Relaxed structures: NiZn on amorphous Al2O3

The learned potential PET-MAD made the oxide and the electrode by melting and quenching. DFT then relaxed the atoms toward forces of 0.1 eV/Å.

A periodic stack of oxide and electrode (Al58Ni47O87Zn46), relaxed in r2SCAN:
238
Lattice="10.5 0 0 0 10.5 0 0 0 28.1091" pbc="T T T"
O 9.01 2.208 0.126
O 1.007 6.417 0.28
Al 1.779 2.775 0.429
O 6.594 6.49 0.385
O 9.035 8.095 0.421
O 9.216 5.556 0.49
Al 8.578 9.918 0.458
O 4.504 9.943 0.567
O 3.516 2.265 0.681
Al 4.881 1.087 0.783
O 0.355 3.713 1.079
Al 5.289 5.525 1.072
O 1.906 9.187 1.067
Al 7.63 7.534 1.319
O 1.07 1.231 1.427
O 3.672 6.114 1.409
O 7.135 9.154 1.541
Al 0.143 5.376 1.64
Al 9.354 2.122 1.871
O 8.729 0.428 1.974
O 5.964 1.14 2.185
O 7.983 3.225 2.496
O 5.986 4.854 2.503
Al 2.116 9.277 2.78
Al 7.118 10.359 2.812
O 1.307 5.997 2.864
Al 2.992 6.293 2.995
O 7.611 6.827 2.954
Al 7.854 4.945 3.084
Al 1.099 1.062 3.204
Al 6.634 2.347 3.255
O 9.597 5.27 3.256
O 2.793 0.287 3.441
O 10.337 2.295 3.384
O 0.515 9.814 3.512
O 2.89 7.94 3.686
O 3.53 4.979 4.022
O 6.278 9.216 4.113
O 7.416 1.064 4.234
O 5.321 2.976 4.247
Al 5.356 4.762 4.162
Al 0.311 5.941 4.336
Al 6.81 7.533 4.345
O 7.245 4.632 4.758
O 5.434 6.485 4.759
Al 0.172 2.877 5.011
O 1.51 1.74 5.082
Al 2.739 0.529 5.217
O 0.585 7.497 5.17
Al 0.202 9.278 5.166
O 0.966 4.511 5.269
Al 2.539 7.998 5.504
Al 2.748 4.699 5.623
Al 5.48 9.854 5.614
O 4.406 0.793 5.742
O 1.86 9.602 5.849
Al 7.967 1.136 5.918
Al 5.04 2.473 5.932
O 9.162 2.619 5.889
O 7.67 7.59 5.895
O 9.332 10.011 5.997
O 4.325 8.569 6.064
Al 7.861 3.834 6.229
O 2.986 6.401 6.208
Al 4.714 6.87 6.341
O 3.882 3.671 6.395
O 6.724 2.48 6.507
O 6.884 10.266 6.614
Al 8.129 9.044 6.891
O 8.286 5.061 7.379
Al 7.487 6.602 7.47
O 5.746 6.297 7.57
O 8.117 8.03 8.309
Zn 10.053 2.303 9.17
Zn 5.227 5.188 9.162
Zn 7.496 1.946 9.425
Zn 8.699 4.621 9.409
Zn 4.971 2.562 10.004
Zn 5.742 0.009 10.109
Zn 2.551 3.369 10.059
Zn 3.124 0.928 10.265
Zn 1.07 9.856 10.325
Zn 7.848 8.023 10.399
Ni 0.308 4.205 10.527
Zn 10.302 6.698 10.491
Ni 6.659 4.099 10.747
Zn 3.473 9.037 10.728
Zn 2.098 5.714 10.905
Zn 9.367 0.539 10.95
Ni 0.96 1.789 10.97
Ni 6.055 6.46 11.029
Ni 8.876 2.928 11.213
Ni 4.306 4.663 11.236
Ni 8.31 5.649 11.551
Ni 6.706 1.817 11.658
Ni 1.517 7.947 11.701
Ni 5.566 8.598 11.833
Ni 7.392 9.983 11.827
Ni 9.66 8.893 11.873
Ni 4.803 0.383 12.222
Zn 3.803 6.954 12.161
Ni 2.006 3.657 12.513
Ni 2.635 1.318 12.736
Ni 0.91 10.341 12.665
Zn 4.679 2.818 12.765
Zn 10.054 4.439 12.819
Ni 7.583 7.696 12.829
Ni 7.459 3.684 12.948
Zn 9.941 6.881 12.978
Zn 0.196 2.11 13.229
Zn 6.075 5.586 13.194
Ni 3.347 9.225 13.199
Zn 8.398 1.132 13.26
Ni 1.648 6.002 13.363
Ni 3.744 4.954 13.532
Ni 0.94 8.376 13.915
Zn 6.316 10.12 14.032
Ni 8.369 5.619 14.145
Zn 5.359 7.771 14.16
Ni 6.404 2.068 14.346
Ni 4.181 0.964 14.453
Ni 8.667 3.025 14.823
Zn 10.186 10.439 14.795
Zn 1.975 2.096 15.003
Ni 0.339 3.92 14.993
Zn 8.913 7.959 15.049
Ni 2.208 10.127 14.986
Zn 2.858 7.512 15.112
Ni 6.651 4.301 15.179
Zn 4.427 3.234 15.442
Ni 0.332 6.358 15.373
Zn 2.366 4.928 15.533
Ni 4.727 5.723 15.488
Ni 8.081 0.821 15.662
Ni 4.485 9.385 15.666
Ni 6.872 6.701 15.822
Ni 0.712 8.6 16.185
Ni 5.701 0.921 16.369
Zn 8.755 5.029 16.421
Zn 6.889 9.055 16.406
Zn 10.062 2.426 16.762
Ni 0.95 0.425 16.924
Zn 3.328 0.873 16.877
Zn 7.23 2.719 16.993
Ni 9.192 9.613 16.982
Ni 2.293 3.026 17.219
Zn 4.673 7.337 17.238
Ni 0.467 4.781 17.326
Ni 2.769 9.017 17.277
Ni 6.024 4.892 17.434
Ni 9.606 7.266 17.362
Ni 3.652 4.987 17.526
Zn 1.761 6.799 17.543
Zn 4.75 2.77 17.919
Ni 7.327 0.407 17.968
Zn 5.037 9.851 18.084
Zn 7.426 6.716 18.155
Zn 0.558 9.184 18.539
Ni 9.607 0.819 18.591
Ni 7.987 4.308 18.745
Zn 1.357 1.66 18.912
Zn 1.943 4.425 19.171
Zn 9.84 5.815 19.195
Zn 8.378 9.165 19.25
Zn 10.04 3.219 19.474
Zn 7.747 2.046 19.679
Al 6.676 5.345 20.403
O 6.004 6.939 20.582
O 2.413 5.534 20.78
O 10.181 7.031 20.794
O 5.344 4.26 21.221
O 6.654 1.547 21.3
O 7.9 8.829 21.304
O 8.074 5.555 21.649
Al 1.07 6.356 21.588
Al 3.821 5.071 21.711
Al 8.713 7.289 21.807
Al 9.296 4.225 21.855
Al 7.139 10.368 21.919
Al 5.68 7.718 22.089
Al 5.951 2.9 22.217
O 5.469 9.524 22.409
O 0.332 4.951 22.542
O 4.241 6.628 22.505
O 1.619 7.421 22.879
O 8.805 3.053 22.994
O 3.08 4.074 23.046
O 4.814 1.862 23.205
O 7.909 0.363 23.348
O 6.715 7.138 23.459
O 9.355 7.316 23.472
Al 4.651 0.053 23.615
O 6.099 3.882 23.788
Al 1.46 4.492 23.826
Al 3.084 6.879 23.855
O 2.958 0.537 24.072
Al 8.565 1.754 24.085
Al 3.197 2.449 24.073
Al 6.045 5.622 24.218
Al 0.408 7.325 24.381
O 1.512 2.877 24.502
O 3.472 8.47 24.681
O 1.709 5.988 24.777
Al 8.173 7.367 24.831
Al 5.749 2.257 24.893
O 0.654 9.094 24.88
O 4.496 6.13 24.967
O 5.585 0.353 25.077
O 9.91 1.134 25.128
Al 2.281 9.749 25.079
O 7.421 2.163 25.438
O 8.228 9.091 25.392
O 4.178 2.81 25.567
O 7.206 5.987 25.567
Al 9.771 9.936 25.688
Al 0.43 2.434 25.816
O 9.797 7.037 25.895
Al 4.499 7.596 25.907
Al 6.713 9.851 26.028
O 10.206 3.909 26.264
O 5.862 8.416 26.384
O 2.369 9.945 26.817
O 1.323 1.762 27.145
Al 6.774 5.346 27.116
Al 7.443 2.084 27.271
Al 4.2 3.233 27.333
O 3.398 7.394 27.281
O 7.489 0.219 27.365
O 7.62 3.917 27.388
O 10.098 10.078 27.452
O 5.672 2.095 27.63
O 2.613 4.212 27.635
O 5.118 4.775 27.593
Al 9.975 6.907 27.618
Al 9.371 3.915 27.763
Al 1.16 0.163 28.038
Al 2.631 5.93 27.959
Al 3.257 9.023 28.032

A periodic stack of oxide and electrode (Al58Ni47O87Zn46), relaxed in r2SCAN:
238
Lattice="10.5 0 0 0 10.5 0 0 0 27.4247" pbc="T T T"
O 9.825 1.041 0.012
O 2.252 1.812 0.305
O 7.019 2.534 0.306
O 6.706 7.605 0.569
O 2.068 9.849 0.713
Al 8.159 1.267 0.828
Al 2.04 8.009 0.785
O 3.974 8.068 1.038
Al 0.193 10.001 0.972
O 0.153 3.222 1.222
O 5.003 3.696 1.152
Al 6.82 4.216 1.191
Al 1.288 4.704 1.298
O 2.095 6.413 1.579
Al 2.308 0.844 1.748
O 0.382 8.324 1.698
O 10.242 5.427 2.028
O 6.517 5.637 2.345
Al 7.049 7.298 2.328
O 8.546 0.691 2.39
O 0.72 0.528 2.47
O 7.845 3.661 2.514
Al 9.58 3.841 2.478
Al 4.031 3.384 2.608
O 2.519 4.27 2.618
Al 10.339 7.024 2.743
O 3.577 1.615 2.816
Al 4.311 8.28 2.766
O 8.624 7.402 3.147
O 6.027 8.531 3.133
Al 2.5 5.94 3.227
Al 9.846 1.035 3.485
O 3.957 6.785 3.713
O 3.486 9.535 3.708
O 9.93 2.79 3.86
Al 6.909 4.582 3.936
O 5.062 3.891 3.983
O 1.079 6.614 4.015
Al 4.009 0.692 4.271
O 8.833 5.179 4.604
O 5.769 0.53 4.707
Al 6.245 9.3 4.796
O 6.617 6.211 4.88
Al 8.316 6.898 4.934
O 9.675 0.244 5.062
O 7.361 3.211 5.178
O 2.54 3.355 5.234
Al 4.971 6.682 5.244
Al 9.129 3.591 5.262
O 7.728 8.68 5.414
Al 4.145 3.84 5.579
O 4.91 8.421 5.648
Al 3.219 9.1 5.611
O 3.175 0.378 5.807
Al 0.918 6.731 5.826
O 9.822 7.532 5.765
Al 6.456 1.841 5.875
Al 9.334 9.208 5.995
O 4.282 5.464 6.248
O 2.095 7.978 6.185
O 4.865 2.437 6.415
O 10.109 2.743 6.49
Al 1.359 3.512 6.539
O 0.894 5.178 6.535
Al 9.393 1.127 6.704
O 7.648 1.101 6.88
Al 3.538 1.418 7.325
O 9.813 10.08 7.446
O 2.215 2.541 7.756
Zn 3.992 5.999 8.175
Zn 2.685 8.364 8.927
Zn 7.205 10.357 8.865
Zn 4.605 10.394 8.968
Zn 8.045 6.897 9.401
Zn 10.069 10.269 9.406
Zn 1.9 2.973 9.83
Ni 5.988 8.299 9.759
Zn 2.054 0.025 9.926
Zn 6.832 2.189 10.022
Ni 3.854 4.547 9.984
Zn 6.043 5.58 10.019
Zn 9.416 3.006 10.172
Ni 3.952 6.997 10.279
Zn 10.292 7.556 10.37
Zn 1.797 5.715 10.491
Ni 9.393 5.402 10.808
Zn 8.07 8.881 10.95
Ni 8.57 0.843 10.962
Ni 3.941 9.34 10.998
Ni 6.125 10.469 10.978
Ni 0.487 1.412 11.181
Zn 3.806 1.588 11.157
Ni 1.909 8.103 11.314
Zn 5.325 3.541 11.509
Ni 7.664 3.903 11.601
Ni 10.384 9.61 11.63
Ni 0.513 3.861 11.726
Ni 7.433 6.455 11.816
Ni 2.924 4.018 12.06
Ni 4.815 5.775 12.125
Zn 5.712 8.144 12.197
Ni 2.145 10.311 12.301
Ni 6.734 1.796 12.409
Ni 0.451 6.221 12.457
Ni 2.716 6.357 12.893
Ni 9.316 7.828 12.885
Zn 4.667 0.175 13.008
Zn 9.318 2.344 12.969
Zn 2.015 2.065 13.067
Zn 8.113 10.178 13.121
Zn 8.894 5.135 13.28
Ni 3.537 8.576 13.276
Ni 4.615 2.486 13.52
Ni 0.169 0.344 13.644
Zn 6.304 4.902 13.66
Zn 1.194 8.392 13.715
Zn 1.267 4.468 14.006
Zn 7.368 7.419 14.234
Zn 3.761 4.689 14.316
Ni 4.88 6.938 14.3
Ni 6.598 0.93 14.49
Ni 7.467 3.072 14.473
Ni 5.807 9.237 14.509
Ni 2.465 0.109 14.644
Ni 0.662 2.217 15.031
Zn 10.341 6.444 15.034
Zn 9.602 9.115 14.98
Ni 9.561 3.861 15.208
Ni 2.36 6.519 15.29
Ni 2.941 2.597 15.392
Ni 4.538 0.811 15.465
Zn 8.928 1.271 15.509
Ni 5.301 3.306 15.583
Ni 7.683 5.396 15.615
Zn 3.78 8.753 15.716
Ni 0.659 0.158 16.108
Ni 7.541 9.827 16.142
Zn 5.252 5.677 16.288
Ni 1.071 4.142 16.413
Ni 8.547 7.546 16.433
Ni 6.135 7.849 16.409
Zn 1.384 8.44 16.532
Ni 6.595 1.717 16.66
Ni 3.364 4.4 16.946
Zn 8.17 3.418 17.11
Ni 9.581 5.429 17.127
Ni 2.935 0.088 17.314
Zn 1.589 2.035 17.391
Ni 3.455 7.034 17.427
Zn 5.403 10.057 17.357
Zn 4.286 2.104 17.547
Zn 9.655 9.611 17.549
Ni 5.953 3.925 17.753
Zn 1.415 6.036 17.779
Zn 7.275 6.036 18.001
Zn 7.756 0.603 18.254
Ni 7.586 8.585 18.442
Zn 9.822 7.324 18.484
Zn 10.477 3.825 18.558
Zn 5.282 7.773 18.636
Zn 2.5 8.653 18.832
Zn 4.349 5.359 18.902
Al 3.222 0.663 19.861
O 4.596 1.918 20.268
O 7.517 1.028 20.427
O 10.056 3.423 20.548
O 7.634 8.584 20.464
O 2.132 9.821 20.455
O 9.949 0.746 20.844
O 2.207 2.049 20.821
O 4.563 4.582 20.772
Al 8.882 2.159 20.936
Al 8.61 9.951 20.958
O 4.77 10.055 20.983
Al 5.827 0.972 21.068
Al 3.657 3.112 21.194
Al 7.293 7.218 21.439
Al 0.725 10.152 21.372
Al 1.03 3.183 21.473
O 5.466 7.258 21.562
O 10.032 8.878 21.704
O 2.211 4.433 21.835
O 7.2 5.39 21.819
Al 5.407 5.531 21.889
Al 4.615 8.731 22.07
O 8.341 2.692 22.585
O 6.066 1.533 22.715
O 8.183 10.236 22.702
O 3.938 2.995 23.034
Al 8.111 4.42 23.008
O 1.065 0.062 23.121
O 7.915 7.566 23.056
O 0.607 2.834 23.212
O 3.183 8.673 23.184
Al 3.148 4.544 23.31
Al 9.201 8.809 23.317
O 4.691 5.46 23.546
Al 7.684 1.194 23.591
O 5.558 9.056 23.576
O 9.537 5.035 23.857
Al 1.688 9.146 23.974
Al 0.395 1.349 24.127
Al 5.058 2.063 24.119
O 0.202 8.248 24.28
Al 6.866 8.203 24.344
Al 0.447 4.163 24.37
O 7.219 4.505 24.57
O 2.02 5.022 24.59
Al 4.131 9.526 24.597
O 3.973 0.805 24.715
O 9.264 0.967 24.693
O 6.553 1.22 25.045
O 8.242 9.041 25.045
Al 5.568 5.174 25.132
O 1.354 1.643 25.546
O 6.458 6.869 25.484
O 2.512 9.577 25.48
O 5 3.455 25.567
Al 8.708 4.739 25.636
O 10.098 3.63 25.875
Al 0.008 7.723 25.965
O 5.188 9.102 26.066
Al 8.964 10.356 26.102
Al 2.827 0.792 26.246
Al 2.521 5.672 26.229
O 9.254 6.493 26.155
O 4.261 6.126 26.309
Al 6.002 0.176 26.37
O 1.595 7.188 26.588
Al 7.655 6.75 26.812
O 10.117 9.187 26.843
O 4.654 1.041 27.149
Al 0.661 2.547 27.052
O 1.849 4.367 27.121
O 7.526 5.015 27.144
Al 5.054 7.619 27.074
Al 5.297 2.673 27.151
O 7.52 10.461 27.21

A periodic stack of oxide and electrode (Al58Ni47O87Zn46), relaxed in r2SCAN:
238
Lattice="10.5 0 0 0 10.5 0 0 0 28.3168" pbc="T T T"
O 8.473 8.456 0.089
O 6.215 0.132 0.321
O 0.787 0.789 0.303
O 8.435 1.984 0.479
O 5.879 7.494 0.452
Al 6.642 5.948 0.651
Al 6.793 8.959 0.678
Al 9.595 7.259 0.782
Al 9.957 1.516 1.181
Al 2.271 1.491 1.298
Al 3.59 6.108 1.266
O 5.138 5.081 1.365
Al 2.139 8.823 1.462
Al 7.255 0.974 1.747
O 8.18 6.411 1.652
O 0.627 7.763 1.729
O 3.257 2.809 2.052
O 6.165 2.268 2.18
O 3.379 7.714 2.229
O 2.459 10.423 2.246
Al 4.947 3.453 2.305
O 2.335 5.299 2.339
O 7.119 9.622 2.308
O 0.737 2.151 2.38
O 9.024 0.883 2.567
Al 1.224 6.527 2.986
Al 8.443 6.098 3.331
O 10.192 5.769 3.377
Al 2.562 3.68 3.481
Al 10.243 1.371 3.718
O 4.314 4.194 3.849
Al 2.459 0.307 3.989
O 8.105 4.49 4.01
Al 7.093 9.093 3.981
Al 3.777 7.885 4.085
O 8.176 7.565 4.287
O 5.624 8.116 4.305
O 1.882 7.418 4.359
O 0.73 0.073 4.485
O 2.833 1.946 4.513
Al 10.021 4.442 4.584
O 1.376 4.368 4.747
O 3.489 9.595 4.723
O 7.421 0.009 4.921
O 9.981 2.64 4.869
Al 4.56 4.895 5.437
O 4.068 6.609 5.407
O 5.608 2.291 5.644
Al 7.612 4.34 5.751
Al 3.927 2.148 5.954
O 6.188 5.385 5.963
O 9.112 5.446 6.004
Al 8.695 7.234 6.006
Al 5.686 7.335 5.973
Al 6.946 1.25 6.06
Al 1.403 7.409 6.081
O 10.214 8.119 6.077
Al 0.363 9.801 6.08
O 3.47 3.847 6.418
O 8.052 2.742 6.492
Al 1.754 4.335 6.533
Al 3.551 9.672 6.548
Al 9.795 2.265 6.65
O 1.898 9.028 6.694
O 7.239 7.842 6.814
O 10.056 0.548 6.936
O 4.906 8.665 7.017
O 3.559 0.831 7.06
O 1.673 6.01 7.054
O 0.573 3.286 7.306
O 6.875 0.351 7.573
Al 6.381 9.202 7.995
Zn 2.393 6.235 8.956
Zn 10.197 10.372 8.958
Zn 3.662 0.942 9.2
Zn 7.253 1.251 9.342
Zn 0.555 2.969 9.371
Zn 3.894 4.137 9.788
Zn 7.822 5.916 10.049
Zn 9.398 7.804 10.041
Zn 8.66 3.518 10.313
Zn 6.698 8.153 10.31
Zn 2.397 9.187 10.307
Ni 1.394 0.923 10.379
Ni 5.639 10.224 10.384
Ni 9.405 1.299 10.568
Zn 6.274 4.061 10.63
Ni 1.2 7.256 10.689
Ni 10.026 5.447 10.773
Ni 5.021 2.1 10.856
Zn 1.771 4.871 11.149
Ni 3.488 6.565 11.057
Ni 0.005 9.567 11.19
Ni 3.549 0.363 11.559
Zn 2.672 2.607 11.653
Ni 0.248 2.957 11.707
Zn 7.266 1.746 11.777
Zn 5.951 6.249 11.793
Zn 8.123 9.686 11.9
Zn 4.389 8.607 11.971
Ni 4.284 4.391 12.122
Ni 10.102 7.273 12.348
Ni 5.675 0.058 12.746
Zn 1.339 0.666 12.733
Zn 8.32 5.642 12.758
Ni 9.472 1.048 12.935
Zn 2.111 7.634 12.942
Ni 0.103 4.959 13.037
Ni 6.411 4.029 13.14
Ni 8.75 3.289 13.173
Zn 4.674 2.232 13.311
Ni 4.325 6.508 13.438
Zn 6.295 8.34 13.525
Zn 2.457 4.802 13.573
Zn 10.421 9.334 13.623
Ni 3.342 0.241 13.93
Ni 8.555 7.8 14.009
Ni 7.015 1.775 14.131
Zn 0.607 2.807 14.103
Ni 6.662 6.115 14.425
Zn 8.213 10.224 14.634
Zn 0.255 6.682 14.695
Ni 4.062 8.608 14.668
Zn 4.598 4.598 15.044
Ni 9.108 1.929 15.172
Ni 9.545 4.395 15.223
Ni 2.754 6.616 15.219
Ni 1.697 8.778 15.153
Zn 5.551 10.465 15.168
Ni 0.947 0.589 15.256
Zn 2.781 2.297 15.326
Zn 7.196 3.878 15.523
Ni 5.249 2.327 15.711
Ni 1.502 4.657 15.769
Ni 7.13 8.525 15.874
Zn 8.482 6.446 16.033
Ni 9.761 8.719 15.991
Zn 5.11 6.92 16.055
Ni 3.24 10.428 16.29
Ni 0.436 2.681 16.577
Ni 7.247 0.893 16.676
Ni 1.025 7.141 16.923
Ni 3.134 8.2 17.034
Zn 9.661 0.511 17.111
Ni 8.703 2.841 17.25
Ni 5.282 9.134 17.226
Ni 1.163 9.584 17.273
Zn 3.889 3.315 17.387
Ni 10.245 5.063 17.393
Ni 3.075 5.762 17.423
Zn 4.938 0.897 17.684
Ni 5.488 5.11 17.73
Zn 2.024 1.388 17.809
Ni 6.909 7.194 17.799
Zn 6.46 2.921 17.913
Ni 7.95 4.937 17.869
Ni 1.764 3.879 18.151
Zn 9.429 7.479 18.199
Zn 7.657 9.509 18.257
Zn 4.642 7.238 18.644
Zn 10.156 3.256 19.022
Zn 1.281 6.076 19.076
Zn 3.7 4.694 19.504
Ni 9.465 5.534 19.685
Zn 6.73 5.755 19.673
Al 8.542 9.811 20.702
O 10.292 8.98 21.028
O 9.56 0.806 21.105
Al 8.257 1.994 21.432
O 2.938 6.753 21.376
O 2.462 9.942 21.426
O 7.217 0.501 21.474
O 6.956 3.286 21.525
O 3.885 4.096 21.507
O 4.634 1.362 21.57
O 6.691 5.944 21.619
O 1.383 1.761 21.716
O 9.517 5.962 21.696
O 5.129 8.798 21.681
Al 0.59 10.461 21.673
Al 3.296 8.404 21.805
Al 5.245 3.05 21.935
O 8.009 8.436 21.95
Al 2.954 1.054 22.006
Al 8.086 4.792 22.035
Al 9.661 7.698 21.999
O 9.298 3.303 22.131
Al 6.458 7.611 22.116
Al 5.689 10.486 22.105
Al 2.858 5.3 22.353
Al 0.498 3.05 22.553
O 1.184 4.704 22.825
O 0.109 7.444 23.538
O 0.696 10.11 23.456
Al 10.254 5.68 23.645
O 3.031 8.191 23.568
O 5.292 2.925 23.712
O 3.002 1.211 23.779
O 8.353 5.377 23.78
O 5.483 0.019 23.859
O 6.026 7.401 23.857
O 3.747 5.505 23.955
O 0.447 2.443 24.22
Al 4.272 7.174 24.393
Al 1.377 8.536 24.387
Al 1.428 0.826 24.567
Al 4.549 1.501 24.631
Al 4.751 4.233 24.81
Al 7.15 6.266 24.785
O 0.036 5.164 25.399
Al 5.585 9.584 25.429
O 5.917 5.288 25.47
O 1.956 9.812 25.572
O 3.839 2.979 25.666
Al 0.257 3.289 25.796
O 1.798 7.215 25.791
O 4.429 8.184 25.877
O 8.338 6.864 25.995
O 4.796 0.512 26.139
O 7.127 9.302 26.059
O 1.285 1.593 26.276
O 9.17 3.497 26.601
Al 8.589 8.619 26.593
O 10.095 9.45 26.56
Al 9.069 5.368 26.736
Al 2.661 2.609 26.869
O 1.595 4.024 26.948
Al 1.334 5.83 26.855
Al 2.958 8.015 26.883
Al 1.039 10.278 27.081
O 6.153 2.625 27.327
Al 7.735 3.141 27.643
Al 5.208 1.248 27.689
O 10.291 6.168 27.845
O 7.649 4.94 27.905
O 2.847 6.472 27.971
O 2.255 9.151 28.06
O 3.412 1.643 28.15

A periodic stack of oxide and electrode (Al58Ni47O87Zn46), relaxed in r2SCAN:
238
Lattice="10.5 0 0 0 10.5 0 0 0 27.4654" pbc="T T T"
Al 4.086 1.84 0.024
O 8.513 5.611 0.149
O 7.602 2.986 0.208
O 7.837 0.24 0.295
Al 4.497 4.981 0.514
Al 7.274 6.837 0.71
O 4.924 3.23 0.832
O 5.513 6.343 0.82
O 2.774 5.147 1.011
O 4.219 0.533 1.211
O 3.379 8.304 1.168
Al 2.614 9.989 1.244
Al 1.725 7.386 1.309
O 0.273 6.127 1.404
Al 0.409 1.876 1.46
Al 6.548 3.038 1.651
O 6.664 8.35 1.677
O 1.235 3.304 1.939
Al 8.171 0.469 1.978
O 1.811 0.917 2.04
Al 4.946 7.861 1.981
O 1.094 8.95 2.005
O 6.656 1.35 2.45
O 7.991 6.464 2.429
O 9.493 1.587 2.506
Al 1.751 4.914 2.558
O 8.882 9.519 2.614
Al 5.055 0.591 2.746
Al 9.686 6.037 2.818
O 6.474 4.239 2.86
O 2.194 6.649 2.936
Al 7.851 8.173 3.019
Al 2.41 2.296 3.166
O 4.954 9.396 3.176
O 4.856 6.795 3.489
Al 0.085 9.016 3.505
O 2.961 3.99 3.58
O 4.017 1.581 3.768
O 0.209 4.949 3.762
Al 6.153 5.583 3.9
O 9.589 7.514 3.896
Al 9.99 1.472 4.222
O 1.157 2.003 4.417
Al 3.014 7.118 4.415
O 7.162 8.225 4.689
O 10.13 10.275 4.697
Al 5.527 8.974 4.804
O 1.51 8.358 4.904
Al 3.588 4.362 5.197
O 7.571 5.664 5.152
O 8.671 1.988 5.263
O 5.757 0.155 5.395
O 5.253 4.887 5.351
Al 0.698 4.987 5.476
O 2.429 5.708 5.487
Al 8.637 7.131 5.491
O 4.007 8.305 5.472
Al 4.412 1.537 5.573
O 2.922 0.517 6.049
Al 7.142 1.202 5.957
O 5.993 2.524 5.962
Al 6.799 4.164 6.038
O 3.258 2.904 6.098
Al 2.667 9.311 6.057
Al 1.666 1.969 6.172
O 10.217 6.253 6.165
O 0.538 3.526 6.441
Al 0.55 7.767 6.477
O 9.432 8.503 6.494
Al 9.578 10.266 6.465
O 0.186 1.121 6.861
Al 9.53 2.628 6.999
O 8.066 0.349 7.148
O 8.135 3.767 7.103
O 1.725 8.667 7.374
Ni 2.304 9.578 8.962
Zn 7.958 3.431 9.126
Ni 4.299 0.631 9.179
Ni 8.572 1.085 9.327
Zn 6.557 10.167 9.275
Zn 3.682 3.073 9.355
Zn 9.675 6.018 9.469
Zn 7.559 7.377 9.796
Zn 4.397 8.81 9.838
Zn 0.264 10.477 9.835
Zn 5.749 4.48 9.857
Zn 1.547 5.422 9.919
Zn 10.372 2.569 9.96
Ni 2.28 1.258 10.105
Zn 0.795 7.927 10.099
Ni 5.971 2.129 10.2
Ni 8.699 9.331 10.503
Ni 7.87 5.21 10.757
Ni 2.984 7.18 10.9
Zn 5.333 6.687 10.999
Ni 1.773 3.361 11.117
Ni 3.685 4.926 11.088
Ni 2.357 9.63 11.295
Ni 10.127 4.517 11.4
Ni 6.37 8.844 11.362
Zn 4.619 0.312 11.529
Ni 7.199 0.56 11.454
Ni 9.463 0.893 11.65
Zn 3.929 2.671 11.805
Zn 7.995 2.964 11.769
Ni 0.099 9.316 12.033
Zn 9.771 6.974 12.072
Ni 1.324 1.175 12.269
Ni 6.09 4.612 12.334
Ni 7.304 6.866 12.316
Ni 4.191 8.585 12.444
Zn 1.706 5.402 12.525
Ni 1.715 7.728 12.748
Ni 8.266 9.207 12.849
Ni 5.911 2.127 12.86
Ni 10.065 2.733 13.122
Ni 8.571 5.026 13.153
Zn 4.164 6.247 13.292
Ni 6.001 10.211 13.421
Zn 2.061 3.209 13.522
Ni 8.004 1.177 13.642
Ni 1.976 9.893 13.691
Ni 10.114 0.234 13.828
Zn 3.752 1.102 14.015
Ni 6.123 7.958 14.003
Zn 4.616 3.831 14.154
Ni 0.152 6.056 14.25
Zn 8.443 7.188 14.356
Zn 7.522 3.41 14.508
Zn 0.094 8.523 14.461
Ni 6.436 5.606 14.574
Zn 4.049 9.158 14.729
Ni 1.209 1.494 14.848
Ni 2.451 5.033 15.095
Zn 2.274 7.419 15.062
Zn 6.11 1.391 15.185
Zn 8.305 9.714 15.222
Zn 0.214 3.82 15.281
Zn 9.386 1.696 15.631
Ni 4.663 6.902 15.621
Ni 3.147 2.691 15.762
Ni 8.709 5.275 15.79
Zn 6.012 9.396 16.066
Zn 2.348 10.353 16.14
Ni 7.075 7.285 16.34
Ni 4.426 4.659 16.424
Ni 9.524 7.732 16.48
Ni 10.429 10.129 16.451
Zn 0.515 5.931 16.674
Ni 4.537 0.643 16.797
Ni 6.591 5.001 16.988
Ni 7.523 0.913 17.106
Zn 8.223 3.292 17.193
Ni 2.888 6.413 17.2
Ni 3.741 8.67 17.166
Zn 1.237 1.78 17.274
Zn 5.734 2.679 17.379
Zn 1.28 8.326 17.394
Zn 2.065 4.212 17.518
Zn 8.141 9.122 17.783
Zn 8.454 6.174 18.035
Zn 5.221 6.847 17.989
Ni 3.445 2.469 18.123
Zn 9.631 0.738 18.366
Zn 5.566 9.408 18.53
Zn 3.232 0.071 18.686
Zn 4.464 4.513 18.764
Zn 7.049 0.668 19.36
O 9.107 5.969 19.86
O 10.212 0.555 20.429
Al 3.156 2.203 20.434
O 2.587 0.456 20.585
Al 9.933 7.251 20.805
O 0.925 8.293 20.931
O 7.507 1.681 21.011
Al 8.686 4.716 21.005
Al 1.081 10.098 20.982
O 9.829 3.352 21.219
Al 9.23 1.64 21.349
O 7.017 4.33 21.328
O 4.603 2.746 21.495
O 2.238 3.293 21.642
O 0.536 5.925 21.6
O 8.728 8.174 21.581
Al 6.333 2.761 21.779
Al 0.777 4.168 21.934
O 5.949 7.164 21.858
Al 1.782 7.111 22.202
O 3.071 5.75 22.409
O 3.248 8.203 22.367
Al 3.735 4.04 22.488
Al 7.252 8.324 22.453
O 8.678 5.53 22.622
Al 6.878 5.765 22.643
Al 4.44 6.88 22.809
O 1.284 10.302 22.781
O 6.817 9.873 22.969
O 9.227 1.077 23.07
O 5.355 4.957 23.103
Al 2.887 9.655 23.257
O 6.364 2.081 23.495
O 0.413 4.372 23.649
Al 7.537 0.717 23.686
Al 9.991 5.965 23.759
O 0.747 7.302 23.842
O 3.931 0.366 23.908
Al 0.167 0.513 23.943
O 7.273 7.208 23.901
O 3.916 3.386 24.177
Al 4.761 1.855 24.315
O 4.688 6.784 24.617
O 0.79 1.918 24.863
Al 4.84 4.95 24.896
O 2.786 8.889 24.871
Al 0.008 3.535 25.133
Al 6.251 7.357 25.334
Al 1.178 8.325 25.336
O 7.843 0.466 25.413
O 9.404 5.658 25.38
O 0.364 9.961 25.354
O 8.852 3.08 25.566
O 6.445 5.168 25.715
Al 3.984 10.023 25.659
O 5.529 9.143 25.865
O 4.81 1.256 26.012
Al 1.224 0.962 26.341
Al 7.987 4.516 26.299
O 3.82 4.747 26.345
O 0.695 4.429 26.547
Al 7.131 9.669 26.517
Al 8.469 1.671 26.714
O 7.446 7.882 26.654
O 0.957 7.371 26.842
O 2.53 10.351 26.912
O 2.443 2.371 27.038
Al 10.243 5.97 27.023
Al 2.3 4.126 27.07
O 10.286 1.444 27.342
